Relaxed structures: Pm-3n V3Si(110) on P31c Si3N4(10-10)

3 cells of V3Si(110) on 2 of Si3N4(10-10), with [1-11] along [1-210]; the film is strained by −1.9% and −4.3% in the plane and +2.8% along its normal. The learned potential PET-MAD placed the film on the substrate, for up to three pairs of terminations. DFT then relaxed up to 6 Å on each side of the interface, with the rest of the substrate held and the rest of the film rigid, and the same atoms of each slab alone.

The interface (96 N, 96 Si and 72 V atoms), relaxed in r2SCAN+rVV10:
264
Lattice="0 7.7442 0 -11.2272 0 0 0 0 46.08" pbc="T T F"
Si -5.657 0.753 6.818
Si -0.044 0.753 6.818
N -9.63 1.053 6.96
N -4.016 1.053 6.96
N -9.039 3.832 7.095
N -3.425 3.832 7.095
N -6.952 1.631 7.29
N -1.338 1.631 7.29
N -11.148 6.882 7.309
N -5.534 6.882 7.309
Si -8.588 2.337 7.442
Si -2.974 2.337 7.442
N -8.276 6.314 7.667
N -2.663 6.314 7.667
Si -9.547 7.311 7.92
Si -3.933 7.311 7.92
Si -8.569 4.718 8.41
Si -2.955 4.718 8.41
Si -6.773 6.425 8.429
Si -1.159 6.425 8.429
Si -6.821 1.581 9.108
Si -1.208 1.581 9.108
N -6.881 4.861 9.105
N -1.267 4.861 9.105
N -8.334 2.305 9.259
N -2.721 2.305 9.259
N -11.06 2.429 9.597
N -5.447 2.429 9.597
N -9.642 7.73 9.59
N -6.766 7.704 9.604
N -4.028 7.73 9.59
N -1.152 7.704 9.604
N -9.76 4.974 9.723
N -4.146 4.974 9.723
Si -5.645 4.106 10.035
Si -0.031 4.106 10.035
Si -9.627 1.611 10.121
Si -4.014 1.611 10.121
Si -9.611 6.413 10.674
Si -3.997 6.413 10.674
Si -6.785 7.4 11.276
Si -1.172 7.4 11.276
N -11.004 6.506 11.695
N -8.209 6.502 11.672
N -5.39 6.506 11.695
N -2.595 6.502 11.672
N -9.697 1.687 11.842
N -4.083 1.687 11.842
N -5.929 3.872 11.767
N -0.316 3.872 11.767
N -6.89 1.158 12.148
N -1.277 1.158 12.148
Si -5.615 2.301 12.418
Si -0.001 2.301 12.418
Si -5.615 5.221 12.802
Si -0.001 5.221 12.802
Si -8.422 1.349 12.968
Si -2.808 1.349 12.968
Si -8.422 6.173 13.352
Si -2.808 6.173 13.352
N -9.697 5.03 13.622
N -4.083 5.03 13.622
N -6.89 5.559 13.927
N -1.277 5.559 13.927
N -8.736 0 14.003
N -3.123 0 14.003
N -8.203 2.628 14.125
N -2.589 2.628 14.125
N -11.009 2.664 14.104
N -5.396 2.664 14.104
Si -9.587 3.558 14.539
Si -3.973 3.558 14.539
Si -6.78 2.557 15.117
Si -1.166 2.557 15.117
Si -8.422 0.222 15.689
Si -2.808 0.222 15.689
Si -6.78 5.501 15.66
Si -1.166 5.501 15.66
N -6.89 1.028 15.933
N -1.277 1.028 15.933
N -9.584 3.872 16.238
N -6.777 3.872 16.238
N -3.97 3.872 16.238
N -1.163 3.872 16.238
N -8.203 6.324 16.217
N -2.589 6.324 16.217
N -11.009 6.324 16.259
N -5.396 6.324 16.259
N -9.697 1.028 16.543
N -4.083 1.028 16.543
Si -5.615 0.222 16.788
Si -0.001 0.222 16.788
Si -9.587 5.501 16.816
Si -3.973 5.501 16.816
Si -9.587 2.557 17.36
Si -3.973 2.557 17.36
Si -6.78 3.558 17.938
Si -1.166 3.558 17.938
N -11.009 2.628 18.351
N -5.396 2.628 18.351
N -8.203 2.664 18.372
N -2.589 2.664 18.372
N -5.929 0 18.474
N -0.316 0 18.474
N -9.697 5.559 18.549
N -4.083 5.559 18.549
N -6.89 5.03 18.854
N -1.277 5.03 18.854
Si -5.615 6.173 19.125
Si -0.001 6.173 19.125
Si -5.615 1.349 19.509
Si -0.001 1.349 19.509
Si -8.422 5.221 19.674
Si -2.808 5.221 19.674
Si -8.422 2.301 20.058
Si -2.808 2.301 20.058
N -9.697 1.158 20.329
N -4.083 1.158 20.329
N -6.906 1.651 20.639
N -1.26 1.736 20.611
N -3.136 3.884 20.703
N -8.716 3.881 20.75
N -10.975 6.516 20.801
N -5.393 6.504 20.812
N -2.577 6.507 20.794
N -8.192 6.487 20.856
Si -3.971 7.412 21.211
Si -9.57 7.428 21.284
Si -6.77 6.411 21.849
Si -1.15 6.434 21.765
Si -1.128 1.704 22.33
Si -6.793 1.609 22.386
Si -2.815 4.128 22.382
Si -8.433 4.116 22.464
N -1.283 4.947 22.649
N -1.131 0.046 22.799
N -6.894 4.923 22.763
N -5.398 2.488 22.859
N -2.582 2.482 22.858
N -3.957 7.731 22.887
N -11.003 2.526 23.018
N -8.2 2.458 22.962
N -9.56 7.735 22.996
N -6.75 7.704 22.985
N -4.069 4.887 23.326
Si -3.994 1.641 23.369
N -9.692 4.94 23.41
Si -9.59 1.627 23.554
Si -5.614 4.057 23.597
Si -0.013 4.168 23.582
Si -3.965 6.455 24.076
Si -9.554 6.493 24.273
Si -1.119 7.545 24.461
Si -6.699 7.211 24.672
N -4.04 1.679 25.073
N -2.583 6.812 25.099
N -1.37 1.325 25.208
N -0.575 4.205 25.239
N -5.222 6.493 25.228
N -10.99 6.854 25.197
N -9.581 1.616 25.275
N -5.94 3.645 25.254
N -8.186 6.588 25.323
N -6.642 0.832 25.664
Si -1.572 2.96 25.773
Si -5.529 2.049 25.927
Si -2.865 0.771 26.021
Si -9.374 3.029 26.279
V -0.83 5.807 26.614
V -11.035 0.915 26.675
V -8.283 0.861 26.667
V -7.067 3.898 26.764
V -3.702 6.304 26.818
V -3.879 3.571 26.861
V -7.927 6.144 27.34
V -5.822 7.398 27.33
V -0.143 3.618 27.667
V -9.5 4.899 27.81
V -4.019 0.992 28.025
V -2.072 2.273 28.009
V -6.258 2.341 28.431
V -5.351 4.836 28.431
V -10.02 7.457 28.417
V -1.611 7.46 28.413
V -8.996 2.237 28.519
V -2.571 4.902 28.45
Si -7.627 0.284 29.222
Si -0.226 5.535 29.324
Si -0.124 1.608 29.367
Si -7.664 4.236 29.351
Si -3.952 6.747 29.378
Si -3.963 2.993 29.458
V -5.387 0.98 30.226
V -9.995 3.599 30.203
V -1.565 3.559 30.231
V -6.263 6.134 30.195
V -9.13 6.18 30.206
V -2.526 0.956 30.268
V -9.51 0.989 31.008
V -7.674 2.246 31.02
V -5.838 3.567 31.015
V -2.054 6.138 31.016
V -0.178 7.421 31.038
V -3.941 4.888 31.05
V -7.226 7.436 31.824
V -3.479 2.288 31.894
V -0.635 2.265 31.887
V -10.956 4.868 31.864
V -8.114 4.851 31.857
V -4.386 7.43 31.869
Si -2.056 0.335 32.731
Si -5.799 1.627 32.731
Si -9.541 2.917 32.731
Si -2.056 4.209 32.731
Si -5.799 5.498 32.731
Si -9.541 6.79 32.731
V -10.956 0.986 33.607
V -8.125 0.977 33.608
V -7.214 3.568 33.607
V -4.383 3.558 33.608
V -3.471 6.149 33.607
V -0.64 6.139 33.608
V -3.928 0.982 34.409
V -2.057 2.271 34.426
V -0.186 3.564 34.409
V -9.542 4.853 34.426
V -7.67 6.145 34.409
V -5.8 7.434 34.426
V -9.089 2.281 35.241
V -6.253 2.263 35.242
V -2.51 4.845 35.242
V -5.346 4.862 35.241
V -9.995 7.426 35.242
V -1.604 7.444 35.241
Si -7.674 0.344 36.106
Si -0.18 1.618 36.104
Si -3.932 2.925 36.106
Si -7.665 4.199 36.104
Si -0.189 5.507 36.106
Si -3.923 6.781 36.104
V -5.296 0.924 36.949
V -1.553 3.506 36.949
V -9.038 6.087 36.949
V -2.558 1.036 36.95
V -10.043 3.617 36.95
V -6.301 6.199 36.95
V -9.542 0.982 37.729
V -5.8 3.563 37.729
V -2.057 6.144 37.729
V -7.672 2.273 37.762
V -3.93 4.854 37.762
V -0.188 7.436 37.762
V -0.603 2.194 38.709
V -3.516 2.349 38.705
V -8.088 4.776 38.709
V -11.001 4.93 38.705
V -4.346 7.357 38.709
V -7.259 7.512 38.705
Si -2.09 0.353 39.297
Si -5.772 1.606 39.295
Si -9.574 2.935 39.297
Si -2.03 4.188 39.295
Si -5.832 5.516 39.297
Si -9.515 6.769 39.295

The strained slab of Pm-3n V3Si(110) alone (24 Si and 72 V atoms), relaxed in r2SCAN+rVV10:
96
Lattice="0 7.7442 0 -11.2272 0 0 0 0 25.6" pbc="T T F"
V -8.012 0.745 6.623
V -11.027 1.056 6.623
V -4.27 3.327 6.623
V -7.285 3.637 6.623
V -0.527 5.908 6.623
V -3.542 6.219 6.623
V -3.914 0.898 7.434
V -0.171 3.479 7.434
V -7.656 6.061 7.434
V -2.04 2.186 7.456
V -9.525 4.767 7.456
V -5.783 7.349 7.456
V -9.04 2.156 8.033
V -6.264 2.222 8.033
V -5.298 4.737 8.033
V -2.522 4.803 8.033
V -1.555 7.319 8.033
V -10.007 7.385 8.033
Si -7.656 0.259 9.066
Si -0.164 1.537 9.066
Si -3.914 2.841 9.066
Si -7.649 4.118 9.066
Si -0.171 5.422 9.066
Si -3.906 6.699 9.066
V -5.32 0.888 9.906
V -2.5 0.907 9.906
V -9.985 3.489 9.906
V -1.578 3.47 9.906
V -9.063 6.051 9.906
V -6.243 6.07 9.906
V -9.524 0.898 10.679
V -7.652 2.188 10.714
V -5.782 3.48 10.679
V -3.91 4.77 10.714
V -2.039 6.061 10.679
V -0.168 7.351 10.714
V -3.457 2.193 11.543
V -0.622 2.184 11.543
V -10.942 4.774 11.543
V -8.107 4.766 11.543
V -4.364 7.347 11.543
V -7.2 7.356 11.543
Si -2.039 0.252 12.406
Si -5.782 1.544 12.406
Si -9.524 2.833 12.406
Si -2.039 4.125 12.406
Si -5.781 5.415 12.406
Si -9.524 6.707 12.406
V -10.939 0.903 13.282
V -8.108 0.893 13.283
V -7.197 3.484 13.282
V -4.365 3.475 13.283
V -3.454 6.066 13.282
V -0.623 6.056 13.283
V -3.911 0.899 14.084
V -2.04 2.188 14.101
V -0.169 3.48 14.084
V -9.525 4.769 14.101
V -7.653 6.062 14.084
V -5.782 7.351 14.101
V -9.072 2.197 14.916
V -6.235 2.18 14.917
V -5.329 4.779 14.916
V -2.493 4.761 14.917
V -9.978 7.343 14.917
V -1.587 7.36 14.916
Si -7.657 0.261 15.781
Si -0.163 1.535 15.779
Si -3.914 2.842 15.781
Si -7.648 4.116 15.779
Si -0.172 5.424 15.781
Si -3.905 6.697 15.779
V -5.278 0.841 16.624
V -2.541 0.953 16.625
V -1.536 3.423 16.624
V -10.026 3.534 16.625
V -9.021 6.004 16.624
V -6.283 6.116 16.625
V -9.525 0.898 17.404
V -7.655 2.189 17.437
V -5.782 3.48 17.404
V -3.913 4.771 17.437
V -2.04 6.061 17.404
V -0.17 7.352 17.437
V -0.586 2.111 18.384
V -3.499 2.266 18.38
V -8.071 4.692 18.384
V -10.984 4.847 18.38
V -4.329 7.274 18.384
V -7.241 7.429 18.38
Si -2.072 0.27 18.972
Si -5.755 1.523 18.97
Si -9.557 2.851 18.972
Si -2.013 4.104 18.97
Si -5.815 5.433 18.972
Si -9.498 6.686 18.97

The interface (96 N, 96 Si and 72 V atoms), relaxed in r2SCAN+rVV10:
264
Lattice="0 7.7442 0 -11.2272 0 0 0 0 48" pbc="T T F"
N -10.384 6.242 7.278
N -4.771 6.242 7.278
N -9.709 1.291 7.461
N -4.096 1.291 7.461
N -8.443 3.973 7.859
N -2.829 3.973 7.859
Si -10.549 0.008 7.969
Si -4.936 0.008 7.969
Si -9.388 5.329 8.161
Si -3.775 5.329 8.161
Si -9.474 2.566 8.47
Si -3.86 2.566 8.47
Si -7.068 3.574 9.128
Si -1.454 3.574 9.128
N -11.09 2.799 9.366
N -5.476 2.799 9.366
N -5.782 0 9.512
N -0.168 0 9.512
N -8.212 2.407 9.668
N -2.599 2.407 9.668
N -9.683 5.553 9.835
N -4.07 5.553 9.835
N -6.954 5.07 10.033
N -1.34 5.07 10.033
Si -5.631 6.179 10.289
Si -0.017 6.179 10.289
Si -5.647 1.431 10.556
Si -0.034 1.431 10.556
Si -8.431 5.232 10.952
Si -2.817 5.232 10.952
Si -8.442 2.238 11.318
Si -2.828 2.238 11.318
N -9.784 1.181 11.53
N -4.171 1.181 11.53
N -6.88 1.651 11.818
N -1.266 1.651 11.818
N -8.733 3.848 11.922
N -3.12 3.848 11.922
N -11.046 6.541 11.976
N -5.433 6.541 11.976
N -8.233 6.516 12.071
N -2.62 6.516 12.071
Si -9.64 7.454 12.433
Si -4.027 7.454 12.433
Si -6.78 6.429 13.018
Si -1.166 6.429 13.018
Si -6.78 1.629 13.561
Si -1.166 1.629 13.561
Si -8.422 4.094 13.59
Si -2.808 4.094 13.59
N -6.89 4.9 13.834
N -1.277 4.9 13.834
N -9.584 0 14.139
N -6.777 0 14.139
N -3.97 0 14.139
N -1.163 0 14.139
N -8.203 2.452 14.118
N -2.589 2.452 14.118
N -11.009 2.452 14.16
N -5.396 2.452 14.16
N -9.697 4.9 14.445
N -4.083 4.9 14.445
Si -9.587 1.629 14.718
Si -3.973 1.629 14.718
Si -5.615 4.094 14.689
Si -0.001 4.094 14.689
Si -9.587 6.429 15.261
Si -3.973 6.429 15.261
Si -6.78 7.431 15.839
Si -1.166 7.431 15.839
N -11.009 6.5 16.252
N -8.203 6.536 16.273
N -5.396 6.5 16.252
N -2.589 6.536 16.273
N -5.929 3.872 16.375
N -0.316 3.872 16.375
N -9.697 1.687 16.45
N -4.083 1.687 16.45
N -6.89 1.158 16.756
N -1.277 1.158 16.756
Si -5.615 2.301 17.026
Si -0.001 2.301 17.026
Si -5.615 5.221 17.41
Si -0.001 5.221 17.41
Si -8.422 1.349 17.576
Si -2.808 1.349 17.576
Si -8.422 6.173 17.959
Si -2.808 6.173 17.959
N -9.697 5.03 18.23
N -4.083 5.03 18.23
N -6.89 5.559 18.535
N -1.277 5.559 18.535
N -8.736 0 18.61
N -3.123 0 18.61
N -8.203 2.628 18.733
N -2.589 2.628 18.733
N -11.009 2.664 18.712
N -5.396 2.664 18.712
Si -9.587 3.558 19.147
Si -3.973 3.558 19.147
Si -6.78 2.557 19.725
Si -1.166 2.557 19.725
Si -8.422 0.222 20.297
Si -2.808 0.222 20.297
Si -6.78 5.501 20.268
Si -1.166 5.501 20.268
N -6.89 1.028 20.541
N -1.277 1.028 20.541
N -9.584 3.872 20.846
N -6.777 3.872 20.846
N -3.97 3.872 20.846
N -1.163 3.872 20.846
N -8.203 6.324 20.825
N -2.589 6.324 20.825
N -11.009 6.324 20.867
N -5.396 6.324 20.867
N -9.697 1.028 21.151
N -4.083 1.028 21.151
Si -5.615 0.222 21.396
Si -0.001 0.222 21.396
Si -9.587 5.501 21.424
Si -3.973 5.501 21.424
Si -9.582 2.559 21.97
Si -3.967 2.557 21.962
Si -1.162 3.559 22.541
Si -6.779 3.56 22.551
N -5.386 2.634 22.947
N -11.008 2.632 22.957
N -8.2 2.666 22.991
N -2.582 2.658 22.98
N -0.311 0.013 23.093
N -9.718 5.548 23.145
N -5.925 7.743 23.085
N -4.084 5.545 23.161
N -1.286 5.035 23.447
N -6.893 5.022 23.486
Si -5.606 6.174 23.741
Si -0.01 6.174 23.727
Si -11.21 1.366 24.126
Si -5.598 1.358 24.103
Si -8.445 5.242 24.276
Si -2.805 5.216 24.277
Si -8.421 2.316 24.686
Si -2.795 2.268 24.656
N -4.07 1.133 24.913
N -9.701 1.183 24.961
N -6.849 1.754 25.241
N -1.254 1.716 25.264
N -8.832 3.88 25.313
N -3.052 3.852 25.328
N -8.22 6.628 25.286
N -11.044 6.509 25.428
N -5.381 6.524 25.439
N -2.608 6.458 25.471
Si -9.626 7.444 25.937
Si -3.963 7.449 25.991
Si -6.834 6.509 26.306
Si -1.199 6.445 26.455
Si -1.059 1.701 27.003
Si -6.521 1.77 26.967
Si -8.86 4.139 27.037
Si -2.701 4.125 26.987
N -7.253 5.074 27.191
N -1.164 4.926 27.398
N -6.787 0.041 27.536
N -1.265 0.013 27.61
N -8.098 2.469 27.636
N -2.55 2.445 27.652
V -10.45 0.624 28.221
V -3.286 0.667 28.281
V -4.422 3.181 28.352
V -10.556 5.623 28.357
V -6.837 3.759 28.493
V -8.071 6.362 28.505
V -0.19 3.419 28.968
V -3.956 5.949 29.181
V -5.622 7.502 29.194
V -7.609 1.056 29.266
V -9.301 2.545 29.275
V -1.958 4.974 29.301
V -1.368 7.471 29.707
V -2.402 2.273 29.909
V -5.138 2.227 30.12
V -8.898 4.906 30.098
V -9.864 7.374 30.132
V -6.104 4.869 30.236
Si -3.709 0.255 30.826
Si -11.221 1.646 30.789
Si -0.071 5.457 30.871
Si -7.473 2.939 30.996
Si -3.747 4.165 30.953
Si -7.501 6.85 30.954
V -1.437 3.523 31.717
V -2.334 6.138 31.732
V -8.912 1.041 31.77
V -6.057 0.988 31.783
V -9.86 3.584 31.791
V -5.167 6.13 31.779
V -1.881 0.962 32.484
V -3.729 2.229 32.578
V -5.615 3.573 32.619
V -7.532 4.901 32.636
V -9.431 6.165 32.586
V -0.028 7.467 32.556
V -10.806 2.281 33.374
V -7.971 2.287 33.439
V -3.315 4.85 33.411
V -0.492 4.872 33.382
V -7.055 7.453 33.427
V -4.204 7.457 33.405
Si -9.381 0.345 34.281
Si -5.638 1.637 34.28
Si -1.896 2.926 34.281
Si -9.38 4.218 34.28
Si -5.638 5.508 34.281
Si -1.896 6.8 34.28
V -3.312 0.986 35.157
V -0.481 0.996 35.156
V -7.054 3.568 35.157
V -4.223 3.577 35.156
V -10.797 6.149 35.157
V -7.965 6.159 35.156
V -7.509 0.992 35.958
V -9.38 2.281 35.975
V -0.024 3.573 35.958
V -1.895 4.862 35.975
V -3.766 6.155 35.958
V -5.637 7.444 35.975
V -5.184 2.273 36.791
V -2.348 2.291 36.79
V -8.927 4.854 36.791
V -6.091 4.872 36.79
V -1.442 7.436 36.791
V -9.833 7.453 36.79
Si -3.763 0.354 37.655
Si -0.029 1.628 37.654
Si -7.505 2.935 37.655
Si -3.772 4.209 37.654
Si -0.021 5.517 37.655
Si -7.514 6.791 37.654
V -6.141 0.934 38.498
V -8.879 1.046 38.5
V -9.884 3.516 38.498
V -1.394 3.627 38.5
V -2.399 6.097 38.498
V -5.136 6.208 38.5
V -1.895 0.991 39.278
V -3.765 2.283 39.312
V -5.637 3.573 39.278
V -7.507 4.864 39.312
V -9.38 6.154 39.278
V -0.022 7.445 39.312
V -10.834 2.204 40.259
V -7.921 2.359 40.254
V -3.349 4.785 40.259
V -0.436 4.94 40.254
V -7.091 7.367 40.259
V -4.178 7.521 40.254
Si -9.347 0.363 40.846
Si -5.665 1.616 40.844
Si -1.862 2.944 40.846
Si -9.407 4.197 40.844
Si -5.605 5.526 40.846
Si -1.922 6.779 40.844

The interface (96 N, 96 Si and 72 V atoms), relaxed in r2SCAN+rVV10:
264
Lattice="0 7.7442 0 -11.2272 0 0 0 0 46.08" pbc="T T F"
Si -5.657 0.753 6.548
Si -0.044 0.753 6.548
N -9.63 1.053 6.691
N -4.016 1.053 6.691
N -9.039 3.832 6.825
N -3.425 3.832 6.825
N -6.952 1.631 7.021
N -1.338 1.631 7.021
N -11.148 6.882 7.04
N -5.534 6.882 7.04
Si -8.588 2.337 7.172
Si -2.974 2.337 7.172
N -8.276 6.314 7.397
N -2.663 6.314 7.397
Si -9.547 7.311 7.651
Si -3.933 7.311 7.651
Si -8.569 4.718 8.14
Si -2.955 4.718 8.14
Si -6.773 6.425 8.159
Si -1.159 6.425 8.159
Si -6.821 1.581 8.839
Si -1.208 1.581 8.839
N -6.881 4.861 8.836
N -1.267 4.861 8.836
N -8.334 2.305 8.989
N -2.721 2.305 8.989
N -11.06 2.429 9.327
N -5.447 2.429 9.327
N -9.642 7.73 9.32
N -6.766 7.704 9.334
N -4.028 7.73 9.32
N -1.152 7.704 9.334
N -9.76 4.974 9.454
N -4.146 4.974 9.454
Si -5.645 4.106 9.765
Si -0.031 4.106 9.765
Si -9.627 1.611 9.852
Si -4.014 1.611 9.852
Si -9.611 6.413 10.404
Si -3.997 6.413 10.404
Si -6.785 7.4 11.007
Si -1.172 7.4 11.007
N -11.004 6.506 11.425
N -8.209 6.502 11.402
N -5.39 6.506 11.425
N -2.595 6.502 11.402
N -5.929 3.872 11.497
N -0.316 3.872 11.497
N -9.697 1.687 11.573
N -4.083 1.687 11.573
N -6.89 1.158 11.878
N -1.277 1.158 11.878
Si -5.615 2.301 12.148
Si -0.001 2.301 12.148
Si -5.615 5.221 12.532
Si -0.001 5.221 12.532
Si -8.422 1.349 12.698
Si -2.808 1.349 12.698
Si -8.422 6.173 13.082
Si -2.808 6.173 13.082
N -9.697 5.03 13.353
N -4.083 5.03 13.353
N -8.736 0 13.733
N -3.123 0 13.733
N -6.89 5.559 13.658
N -1.277 5.559 13.658
N -11.009 2.664 13.835
N -5.396 2.664 13.835
N -8.203 2.628 13.856
N -2.589 2.628 13.856
Si -9.587 3.558 14.269
Si -3.973 3.558 14.269
Si -6.78 2.557 14.847
Si -1.166 2.557 14.847
Si -8.422 0.222 15.419
Si -2.808 0.222 15.419
Si -6.78 5.501 15.39
Si -1.166 5.501 15.39
N -6.89 1.028 15.663
N -1.277 1.028 15.663
N -8.203 6.324 15.948
N -2.589 6.324 15.948
N -9.584 3.872 15.969
N -6.777 3.872 15.969
N -3.97 3.872 15.969
N -1.163 3.872 15.969
N -11.009 6.324 15.99
N -5.396 6.324 15.99
N -9.697 1.028 16.274
N -4.083 1.028 16.274
Si -5.615 0.222 16.518
Si -0.001 0.222 16.518
Si -9.587 5.501 16.547
Si -3.973 5.501 16.547
Si -9.587 2.557 17.09
Si -3.973 2.557 17.09
Si -6.78 3.558 17.668
Si -1.166 3.558 17.668
N -11.009 2.628 18.081
N -5.396 2.628 18.081
N -8.203 2.664 18.102
N -2.589 2.664 18.102
N -5.929 0 18.204
N -0.316 0 18.204
N -9.697 5.559 18.279
N -4.083 5.559 18.279
N -6.89 5.03 18.585
N -1.277 5.03 18.585
Si -5.615 6.173 18.855
Si -0.001 6.173 18.855
Si -5.615 1.349 19.239
Si -0.001 1.349 19.239
Si -8.422 5.221 19.405
Si -2.808 5.221 19.405
Si -8.422 2.301 19.789
Si -2.808 2.301 19.789
N -9.697 1.158 20.059
N -4.083 1.158 20.059
N -6.886 1.676 20.346
N -1.265 1.71 20.379
N -8.759 3.879 20.433
N -3.097 3.878 20.476
N -11.023 6.513 20.543
N -8.189 6.507 20.524
N -5.394 6.533 20.543
N -2.602 6.501 20.559
Si -9.587 7.4 20.929
Si -3.98 7.435 20.994
Si -6.786 6.436 21.54
Si -1.193 6.427 21.56
Si -6.741 1.623 22.069
Si -1.206 1.623 22.11
Si -8.455 4.1 22.122
Si -2.822 4.108 22.189
N -6.934 4.932 22.383
N -8.172 2.45 22.544
N -1.317 4.952 22.492
N -9.512 7.692 22.6
N -4.007 0.015 22.697
N -5.413 2.49 22.698
N -2.603 2.46 22.716
N -6.754 7.737 22.675
N -1.244 7.741 22.654
N -11.062 2.303 22.895
Si -9.495 1.573 23.082
N -9.641 4.857 23.097
N -4.154 4.889 23.057
Si -4.008 1.649 23.288
Si -5.703 4.112 23.278
Si -0.081 4.716 23.739
Si -9.523 6.442 23.796
Si -4.024 6.442 23.837
Si -1.169 7.276 24.326
Si -6.718 7.391 24.38
N -11.063 6.273 24.494
Si -0.001 2.207 24.651
N -9.555 1.676 24.798
N -2.619 6.511 24.795
N -6.218 3.92 24.943
N -8.283 6.824 24.939
N -4.197 1.803 25.011
N -5.319 6.625 24.969
N -0.435 3.741 25.118
N -0.931 0.923 25.321
N -6.826 1.088 25.32
Si -5.738 2.406 25.631
Si -8.517 0.728 25.848
Si -7.471 3.952 26.309
Si -3.05 6.013 26.421
Si -3.383 2.429 26.487
V -4.977 0.248 26.729
Si -11.025 0.923 26.768
V -5.566 5.493 26.783
V -9.556 2.929 26.996
V -1.115 3.483 26.981
V -8.553 6.053 26.985
V -2.046 0.379 27.227
V -7.234 1.774 27.845
V -5.394 3.047 28.002
V -3.473 4.33 28.019
V -9.157 0.456 28.125
V -11.034 6.749 28.174
V -1.599 5.71 28.262
V -6.772 6.867 28.581
V -3.974 6.96 28.624
V -10.517 4.277 28.714
V -7.719 4.386 28.721
V -3.022 1.731 28.771
V -0.283 1.86 28.86
Si -5.39 1.09 29.581
Si -9.09 2.43 29.599
Si -5.375 5.024 29.577
Si -1.645 3.707 29.716
Si -9.081 6.252 29.678
Si -1.639 7.632 29.753
V -10.496 0.49 30.527
V -7.687 0.472 30.451
V -6.767 3.059 30.451
V -3.987 3.053 30.486
V -0.21 5.638 30.544
V -3.073 5.654 30.496
V -3.551 0.49 31.314
V -10.949 3.061 31.307
V -9.107 4.333 31.317
V -7.221 5.636 31.27
V -5.399 6.933 31.28
V -1.634 1.788 31.361
V -8.661 1.78 32.152
V -5.832 1.768 32.153
V -2.09 4.349 32.153
V -4.919 4.361 32.152
V -9.574 6.93 32.153
V -1.176 6.943 32.152
Si -10.989 1.129 33.028
Si -3.504 2.418 33.028
Si -7.247 3.71 33.028
Si -10.989 4.999 33.028
Si -3.504 6.291 33.028
Si -7.247 7.581 33.028
V -4.92 0.487 33.905
V -2.089 0.478 33.904
V -9.574 3.059 33.904
V -1.178 3.069 33.905
V -8.663 5.65 33.905
V -5.832 5.641 33.904
V -9.114 0.485 34.699
V -7.249 1.771 34.717
V -5.372 3.066 34.699
V -3.506 4.353 34.717
V -1.63 5.648 34.699
V -10.991 6.934 34.717
V -3.05 1.78 35.533
V -10.535 4.362 35.533
V -6.793 6.943 35.533
V -0.204 1.749 35.556
V -7.689 4.331 35.556
V -3.946 6.912 35.556
Si -5.377 1.133 36.377
Si -9.12 2.423 36.379
Si -1.634 3.715 36.377
Si -5.377 5.005 36.379
Si -9.119 6.296 36.377
Si -1.635 7.586 36.379
V -10.501 0.459 37.348
V -7.753 0.548 37.269
V -6.759 3.04 37.348
V -4.011 3.129 37.269
V -3.016 5.621 37.348
V -0.269 5.711 37.269
V -3.504 0.487 38.005
V -1.678 1.786 38.002
V -10.989 3.068 38.005
V -9.163 4.368 38.002
V -7.247 5.65 38.005
V -5.42 6.949 38.002
V -5.741 1.662 38.896
V -8.663 1.862 38.902
V -1.999 4.243 38.896
V -4.92 4.444 38.902
V -9.483 6.824 38.896
V -1.178 7.025 38.902
Si -3.515 2.439 39.635
Si -11 5.02 39.635
Si -7.257 7.602 39.635

The strained slab of Pm-3n V3Si(110) alone (24 Si and 72 V atoms), relaxed in r2SCAN+rVV10:
96
Lattice="0 7.7442 0 -11.2272 0 0 0 0 26.88" pbc="T T F"
Si -10.953 1.026 6.78
Si -7.209 3.606 6.781
Si -3.468 6.189 6.781
V -1.94 0.234 7.518
V -9.424 2.814 7.518
V -5.683 5.397 7.518
V -4.859 0.467 7.557
V -1.12 3.046 7.557
V -8.609 5.624 7.558
V -9.147 0.415 8.449
V -7.269 1.652 8.429
V -5.404 2.998 8.449
V -3.527 4.234 8.429
V -1.663 5.578 8.45
V -11.011 6.816 8.429
V -3.033 1.652 9.105
V -10.518 4.234 9.104
V -6.776 6.815 9.105
V -0.256 1.731 9.16
V -7.741 4.313 9.16
V -3.999 6.894 9.16
Si -5.386 1.043 10.068
Si -9.123 2.347 10.069
Si -1.644 3.625 10.068
Si -5.381 4.929 10.07
Si -9.129 6.205 10.068
Si -1.639 7.51 10.069
V -10.536 0.404 10.942
V -7.713 0.399 10.909
V -6.794 2.986 10.942
V -3.97 2.981 10.909
V -3.051 5.567 10.942
V -0.228 5.563 10.909
V -3.52 0.415 11.71
V -1.652 1.703 11.735
V -11.005 2.997 11.71
V -9.137 4.283 11.735
V -7.263 5.578 11.71
V -5.395 6.865 11.736
V -8.682 1.713 12.564
V -5.853 1.701 12.565
V -4.94 4.295 12.564
V -2.111 4.282 12.565
V -9.595 6.864 12.565
V -1.198 6.876 12.564
Si -11.01 1.062 13.44
Si -3.525 2.351 13.44
Si -7.268 3.643 13.44
Si -11.01 4.933 13.44
Si -3.525 6.225 13.44
Si -7.268 7.514 13.44
V -4.941 0.421 14.317
V -2.11 0.411 14.316
V -9.595 2.993 14.316
V -1.199 3.002 14.317
V -8.684 5.583 14.317
V -5.853 5.574 14.316
V -9.136 0.418 15.111
V -7.27 1.704 15.129
V -5.393 3 15.111
V -3.527 4.286 15.129
V -1.651 5.581 15.111
V -11.012 6.867 15.129
V -3.071 1.714 15.944
V -10.556 4.295 15.944
V -6.814 6.876 15.944
V -0.225 1.683 15.968
V -7.71 4.264 15.968
V -3.968 6.846 15.968
Si -5.398 1.067 16.788
Si -9.141 2.357 16.791
Si -1.655 3.648 16.788
Si -5.398 4.938 16.791
Si -9.14 6.23 16.788
Si -1.656 7.519 16.791
V -7.774 0.481 17.681
V -4.032 3.063 17.681
V -0.29 5.644 17.681
V -10.522 0.392 17.76
V -6.78 2.973 17.76
V -3.037 5.555 17.76
V -3.525 0.42 18.417
V -1.699 1.72 18.414
V -11.01 3.002 18.417
V -9.184 4.301 18.414
V -7.268 5.583 18.417
V -5.441 6.882 18.414
V -5.762 1.595 19.308
V -8.684 1.796 19.314
V -2.02 4.177 19.308
V -4.942 4.377 19.314
V -9.505 6.758 19.308
V -1.199 6.958 19.314
Si -3.536 2.372 20.046
Si -11.021 4.954 20.046
Si -7.278 7.535 20.046
